Relaxed structures: Mg6ZrS8

In Mg6ZrS8, every S atom was replaced by O or Te. Each began in the structure of Mg6ZrS8, and the atoms and the lattice relaxed within its symmetry.

Mg6ZrS8 (Fm-3m), relaxed in PBEsol (VASP):
{"group": "Fm-3m", "cell": {"a": 10.367}, "sites": [["Mg", "24d", 0, 0.25, 0.25], ["S", "8c", 0.25, 0.25, 0.25], ["S", "24e", 0, 0, 0.2467], ["Zr", "4a", 0, 0, 0]]}

Mg6ZrO8 (Fm-3m), relaxed in PBEsol (VASP):
{"group": "Fm-3m", "cell": {"a": 8.574}, "sites": [["Mg", "24d", 0, 0.25, 0.25], ["O", "8c", 0.25, 0.25, 0.25], ["O", "24e", 0, 0, 0.2406], ["Zr", "4a", 0, 0, 0]]}

Mg6ZrTe8 (Fm-3m), relaxed in PBEsol (VASP):
{"group": "Fm-3m", "cell": {"a": 11.772}, "sites": [["Mg", "24d", 0, 0.25, 0.25], ["Te", "8c", 0.25, 0.25, 0.25], ["Te", "24e", 0, 0, 0.2483], ["Zr", "4a", 0, 0, 0]]}
